Relaxed surfaces of ZnAlSbTe (Pmn21)

Miller indices refer to the conventional cell with roughly a = 4.3 Å, b = 8.7 Å, c = 6.1 Å. A slab's termination, or an adsorbate's site, needn't be the most stable one. Unless it was free, the lattice is the bulk crystal's, which may come from another functional.

A (122) slab (10 Al, 10 Sb, 10 Te and 10 Zn atoms), relaxed in r2SCAN+rVV10 with the first 8 atoms held:
40
Lattice="10.5979 0 0 3.5272 9.9943 0 0 0 23.0193" pbc="T T F"
Te 7.12 0.32 11.508
Zn 9.792 0.297 11.547
Te 10.591 2.839 11.471
Sb 3.494 5.302 11.534
Al 6.143 5.308 11.522
Zn 9.655 7.84 11.466
Al 2.658 2.793 11.551
Sb 7.058 7.789 11.553
Sb 6.95 0.485 6.915
Sb 6.924 7.96 6.948
Te 10.574 2.963 6.976
Te 3.486 5.43 7.018
Zn 9.405 0.74 7.657
Zn 2.434 3.129 7.736
Al 9.436 8.235 7.719
Al 5.969 5.665 7.768
Al 6.172 1.489 9.248
Zn 9.708 4.046 9.198
Zn 2.749 6.534 9.344
Te 10.658 6.557 9.331
Al 6.202 9 9.321
Te 3.532 9.082 9.32
Sb 3.523 1.518 9.399
Sb 7.102 3.987 9.414
Te 10.618 6.507 13.571
Sb 3.533 1.552 13.741
Zn 6.139 1.584 13.684
Te 7.12 4.057 13.672
Sb 3.52 8.995 13.666
Al 6.169 9.049 13.737
Zn 9.815 3.935 13.82
Al 2.696 6.462 13.821
Zn 9.509 8.156 15.215
Al 9.559 0.717 15.327
Zn 5.783 5.618 15.317
Al 2.335 3.194 15.414
Te 7.029 0.418 15.937
Te 7.043 7.872 15.948
Sb 10.428 3.005 16.203
Sb 3.365 5.483 16.19

A (010) slab (4 Al, 4 Sb, 4 Te and 4 Zn atoms), relaxed in r2SCAN+rVV10:
16
Lattice="4.3285 0 0 0 6.114 0 0 0 29.5027" pbc="T T F"
Te 0 1.431 6.992
Zn 2.164 2.714 7.727
Al 0 0.111 9.294
Sb 2.164 4.702 9.349
Sb 0 1.617 11.496
Al 2.164 3.149 11.505
Zn 0 0.051 13.567
Te 2.164 4.614 13.726
Te 0 1.557 15.776
Zn 2.164 3.108 15.935
Al 0 0.092 17.997
Sb 2.164 4.674 18.007
Sb 0 1.645 20.154
Al 2.164 3.168 20.209
Zn 0 5.771 21.776
Te 2.164 4.488 22.511

A (110) slab (6 Al, 6 Sb, 6 Te and 6 Zn atoms), relaxed in r2SCAN+rVV10:
24
Lattice="6.114 0 0 0 9.6783 0 0 0 26.7896" pbc="T T F"
Sb 4.867 6.006 7.844
Zn 3.093 4.344 8.407
Te 1.298 2.721 9.001
Al 3.519 7.49 9.527
Te 4.57 0.134 9.893
Al 6.084 4.844 9.964
Zn 2.956 1.952 10.993
Sb 1.47 6.798 11.014
Sb 4.534 3.857 11.899
Zn 6.009 8.747 11.851
Te 1.451 0.931 12.93
Al 3.014 5.773 12.937
Al 6.071 2.937 13.853
Te 4.508 7.78 13.859
Sb 1.477 4.854 14.89
Zn 2.952 9.642 14.938
Sb 4.527 1.912 15.776
Zn 6.013 6.758 15.797
Al 3.027 3.867 16.826
Te 1.513 8.576 16.897
Al 0.461 1.22 17.262
Te 4.355 5.989 17.789
Zn 0.036 4.367 18.382
Sb 1.81 2.705 18.945

A (100) slab (6 Al, 6 Sb, 6 Te and 6 Zn atoms), relaxed in r2SCAN+rVV10:
24
Lattice="6.114 0 0 0 8.6564 0 0 0 25.1014" pbc="T T F"
Sb 4.762 3.24 6.813
Te 4.539 7.591 6.995
Zn 3.407 1.226 7.686
Al 3.449 5.323 7.687
Al 5.996 3.271 9.172
Zn 5.995 7.513 9.21
Te 1.385 1.056 9.338
Sb 1.438 5.426 9.355
Sb 4.539 3.224 11.412
Te 4.467 7.611 11.432
Zn 2.948 1.162 11.515
Al 2.993 5.381 11.519
Al 6.05 3.275 13.582
Zn 6.005 7.495 13.587
Te 1.41 1.046 13.67
Sb 1.482 5.433 13.69
Sb 4.495 3.23 15.747
Te 4.442 7.6 15.763
Zn 2.938 1.144 15.892
Al 2.939 5.385 15.929
Al 0.392 3.334 17.415
Zn 0.35 7.43 17.415
Te 1.482 1.065 18.107
Sb 1.705 5.416 18.289
